Relaxed surfaces of Li3Pd3Tl2 (R3m)

Miller indices refer to the conventional cell with roughly a = 4.6 Å, c = 22.4 Å. A slab's termination, or an adsorbate's site, needn't be the most stable one. Unless it was free, the lattice is the bulk crystal's, which may come from another functional.

A (11-20) slab (12 Li, 12 Pd and 8 Tl atoms), relaxed in r2SCAN with the first 16 atoms held:
32
Lattice="7.8152 0 0 2.6051 7.432 0 0 0 21.1681" pbc="T T F"
Li 3.908 0.006 9.456
Pd 1.303 0.982 9.456
Tl 6.513 1.939 9.456
Li 3.908 2.851 9.456
Li 9.118 3.846 9.456
Pd 6.513 4.705 9.456
Tl 3.908 5.64 9.456
Pd 9.118 6.598 9.456
Li 7.815 0.006 11.712
Pd 5.21 0.982 11.712
Tl 2.605 1.939 11.712
Li 7.815 2.851 11.712
Li 5.21 3.846 11.712
Pd 2.605 4.705 11.712
Tl 7.815 5.64 11.712
Pd 5.21 6.598 11.712
Tl 2.606 1.945 6.974
Li 4.993 3.95 7.053
Tl 7.753 5.703 7.06
Li 7.797 2.897 7.213
Li 2.613 7.322 7.18
Pd 5.115 0.989 7.394
Pd 2.405 4.607 7.424
Pd 5.267 6.712 7.401
Pd 6.312 4.607 13.744
Pd 1.207 0.989 13.774
Pd 9.175 6.712 13.767
Li 3.89 2.897 13.955
Li 6.52 7.322 13.988
Li 8.901 3.95 14.115
Tl 3.845 5.703 14.108
Tl 6.514 1.945 14.194

A (11-20) slab with O added as an adsorbate (12 Li, 1 O, 12 Pd and 8 Tl atoms), relaxed in r2SCAN with the first 16 atoms held:
33
Lattice="7.8152 0 0 2.6051 7.432 0 0 0 21.1681" pbc="T T F"
Tl 2.606 1.945 5.724
Li 4.993 3.95 5.803
Tl 7.753 5.703 5.81
Li 2.613 7.322 5.93
Li 7.797 2.897 5.963
Pd 5.115 0.989 6.144
Pd 2.405 4.607 6.174
Pd 5.267 6.712 6.151
Li 3.908 0.006 8.206
Pd 1.303 0.982 8.206
Tl 6.513 1.939 8.206
Li 3.908 2.851 8.206
Li 9.118 3.846 8.206
Pd 6.513 4.705 8.206
Tl 3.908 5.64 8.206
Pd 9.118 6.598 8.206
Li 0.015 0.03 10.314
Pd 2.541 4.761 10.402
Tl 7.741 5.601 10.428
Pd 5.211 0.962 10.451
Tl 2.686 2.032 10.493
Li 7.795 2.822 10.5
Li 5.101 3.839 10.529
Pd 5.202 6.68 10.485
Pd 9.145 6.737 12.407
Pd 0.96 0.948 12.547
Pd 6.377 4.686 12.558
Tl 3.826 5.664 12.73
Li 3.574 0.539 12.888
Tl 6.316 1.993 12.863
Li 1.478 3.554 12.93
O 2.602 2.104 13.213
Li 3.945 3.076 13.802

A (11-20) slab with O added as an adsorbate (12 Li, 1 O, 12 Pd and 8 Tl atoms), relaxed in r2SCAN with the first 16 atoms held:
33
Lattice="7.8152 0 0 2.6051 7.432 0 0 0 21.1681" pbc="T T F"
Tl 2.606 1.945 5.724
Li 4.993 3.95 5.803
Tl 7.753 5.703 5.81
Li 2.613 7.322 5.93
Li 7.797 2.897 5.963
Pd 5.115 0.989 6.144
Pd 2.405 4.607 6.174
Pd 5.267 6.712 6.151
Li 3.908 0.006 8.206
Pd 1.303 0.982 8.206
Tl 6.513 1.939 8.206
Li 3.908 2.851 8.206
Li 9.118 3.846 8.206
Pd 6.513 4.705 8.206
Tl 3.908 5.64 8.206
Pd 9.118 6.598 8.206
Li 7.773 0.113 10.305
Pd 2.547 4.708 10.341
Li 5.149 3.773 10.373
Pd 5.217 1.036 10.498
Tl 7.793 5.643 10.483
Pd 5.115 6.564 10.455
Tl 2.611 1.979 10.58
Li 7.759 2.735 11.769
Pd 1.277 0.513 12.447
Pd 6.013 4.89 12.405
Pd 9.076 7.092 12.541
Li 6.444 7.416 12.682
Tl 3.375 5.267 12.909
Li 5.542 2.399 12.982
O 7.072 3.314 13.39
Li 8.249 4.646 13.722
Tl 7.688 1.283 14.661

A (11-20) slab with O added as an adsorbate (12 Li, 1 O, 12 Pd and 8 Tl atoms), relaxed in r2SCAN with the first 16 atoms held:
33
Lattice="7.8152 0 0 2.6051 7.432 0 0 0 21.1681" pbc="T T F"
Tl 2.606 1.945 5.724
Li 4.993 3.95 5.803
Tl 7.753 5.703 5.81
Li 2.613 7.322 5.93
Li 7.797 2.897 5.963
Pd 5.115 0.989 6.144
Pd 2.405 4.607 6.174
Pd 5.267 6.712 6.151
Li 3.908 0.006 8.206
Pd 1.303 0.982 8.206
Tl 6.513 1.939 8.206
Li 3.908 2.851 8.206
Li 9.118 3.846 8.206
Pd 6.513 4.705 8.206
Tl 3.908 5.64 8.206
Pd 9.118 6.598 8.206
Li 7.858 0.219 10.32
Pd 5.129 0.871 10.431
Tl 2.588 2.052 10.421
Tl 7.83 5.425 10.433
Li 5.267 3.738 10.46
Pd 2.714 4.795 10.489
Pd 5.226 6.65 10.458
Pd 9.28 6.708 12.332
Pd 1.329 0.966 12.583
Tl 6.529 1.96 12.6
Pd 6.371 4.642 12.561
Li 6.597 7.302 12.713
Li 9.092 3.903 12.819
Tl 3.926 5.714 12.849
Li 3.709 2.889 13.137
O 2.086 2.601 13.772
Li 0.808 2.094 14.812

A (11-20) slab with CO added as an adsorbate (1 C, 12 Li, 1 O, 12 Pd and 8 Tl atoms), relaxed in r2SCAN with the first 16 atoms held:
34
Lattice="7.8152 0 0 2.6051 7.432 0 0 0 21.1681" pbc="T T F"
Tl 2.606 1.945 5.724
Li 4.993 3.95 5.803
Tl 7.753 5.703 5.81
Li 2.613 7.322 5.93
Li 7.797 2.897 5.963
Pd 5.115 0.989 6.144
Pd 2.405 4.607 6.174
Pd 5.267 6.712 6.151
Li 3.908 0.006 8.206
Pd 1.303 0.982 8.206
Tl 6.513 1.939 8.206
Li 3.908 2.851 8.206
Li 9.118 3.846 8.206
Pd 6.513 4.705 8.206
Tl 3.908 5.64 8.206
Pd 9.118 6.598 8.206
Tl 2.688 1.931 10.445
Li 7.872 2.774 10.44
Li 5.229 3.842 10.431
Tl 7.821 5.614 10.4
Li 2.596 7.388 10.362
Pd 5.273 0.983 10.529
Pd 2.611 4.681 10.486
Pd 5.201 6.561 10.482
Pd 1.088 0.992 12.397
Li 3.757 0.111 12.717
Li 3.93 3.032 12.675
Pd 6.48 4.875 12.73
Pd 8.904 6.644 12.73
Tl 3.778 5.759 12.829
Tl 6.48 2.038 12.877
Li 8.947 3.856 12.882
C 7.715 5.751 14.129
O 7.698 5.754 15.297

A (11-20) slab with CO added as an adsorbate (1 C, 12 Li, 1 O, 12 Pd and 8 Tl atoms), relaxed in r2SCAN with the first 16 atoms held:
34
Lattice="7.8152 0 0 2.6051 7.432 0 0 0 21.1681" pbc="T T F"
Tl 2.606 1.945 5.724
Li 4.993 3.95 5.803
Tl 7.753 5.703 5.81
Li 2.613 7.322 5.93
Li 7.797 2.897 5.963
Pd 5.115 0.989 6.144
Pd 2.405 4.607 6.174
Pd 5.267 6.712 6.151
Li 3.908 0.006 8.206
Pd 1.303 0.982 8.206
Tl 6.513 1.939 8.206
Li 3.908 2.851 8.206
Li 9.118 3.846 8.206
Pd 6.513 4.705 8.206
Tl 3.908 5.64 8.206
Pd 9.118 6.598 8.206
Li 5.175 3.775 10.335
Li 0.132 0.019 10.359
Tl 2.676 1.9 10.407
Li 7.852 2.827 10.439
Tl 7.84 5.603 10.422
Pd 2.647 4.651 10.487
Pd 5.233 6.55 10.516
Pd 5.292 0.97 10.562
Pd 6.412 4.365 12.395
Pd 9.406 6.586 12.386
Li 4.079 2.606 12.694
Pd 1.711 0.885 12.787
Li 9.062 3.864 12.848
Li 6.755 7.044 12.818
Tl 6.836 1.763 12.891
Tl 4.005 5.51 12.858
C 2.345 1.355 14.506
O 2.601 1.654 15.588

A (11-20) slab with CO added as an adsorbate (1 C, 12 Li, 1 O, 12 Pd and 8 Tl atoms), relaxed in r2SCAN with the first 16 atoms held:
34
Lattice="7.8152 0 0 2.6051 7.432 0 0 0 21.1681" pbc="T T F"
Tl 2.606 1.945 5.724
Li 4.993 3.95 5.803
Tl 7.753 5.703 5.81
Li 2.613 7.322 5.93
Li 7.797 2.897 5.963
Pd 5.115 0.989 6.144
Pd 2.405 4.607 6.174
Pd 5.267 6.712 6.151
Li 3.908 0.006 8.206
Pd 1.303 0.982 8.206
Tl 6.513 1.939 8.206
Li 3.908 2.851 8.206
Li 9.118 3.846 8.206
Pd 6.513 4.705 8.206
Tl 3.908 5.64 8.206
Pd 9.118 6.598 8.206
Li 0.124 0.006 10.345
Li 5.184 3.752 10.348
Tl 2.697 1.885 10.437
Li 7.885 2.811 10.445
Tl 7.846 5.596 10.412
Pd 2.648 4.638 10.481
Pd 5.23 6.523 10.502
Pd 5.306 0.964 10.56
Pd 6.418 4.407 12.397
Pd 9.384 6.593 12.388
Pd 1.589 0.842 12.737
Li 4.124 2.675 12.794
Tl 3.979 5.492 12.843
Li 6.712 7.088 12.786
Tl 6.798 1.789 12.875
Li 9.051 3.853 12.855
C 2.589 1.498 14.195
O 3.276 2.251 14.776

A (11-20) slab (12 Li, 12 Pd and 8 Tl atoms), relaxed in r2SCAN with the first 16 atoms held:
32
Lattice="7.8152 0 0 2.6051 7.432 0 0 0 21.1681" pbc="T T F"
Tl 2.606 1.945 5.724
Li 4.993 3.95 5.803
Tl 7.753 5.703 5.81
Li 2.613 7.322 5.93
Li 7.797 2.897 5.963
Pd 5.115 0.989 6.144
Pd 2.405 4.607 6.174
Pd 5.267 6.712 6.151
Li 3.908 0.006 8.206
Pd 1.303 0.982 8.206
Tl 6.513 1.939 8.206
Li 3.908 2.851 8.206
Li 9.118 3.846 8.206
Pd 6.513 4.705 8.206
Tl 3.908 5.64 8.206
Pd 9.118 6.598 8.206
Li 0.041 0.025 10.322
Li 5.158 3.841 10.323
Tl 2.682 1.972 10.394
Tl 7.799 5.658 10.424
Li 7.813 2.824 10.505
Pd 2.601 4.733 10.542
Pd 5.175 6.593 10.508
Pd 5.276 1.054 10.596
Pd 1.242 1.008 12.434
Pd 6.272 4.595 12.419
Pd 9.226 6.764 12.443
Li 3.935 2.917 12.643
Li 6.553 7.303 12.744
Li 8.892 4.03 12.89
Tl 3.857 5.736 12.924
Tl 6.588 1.98 13.022
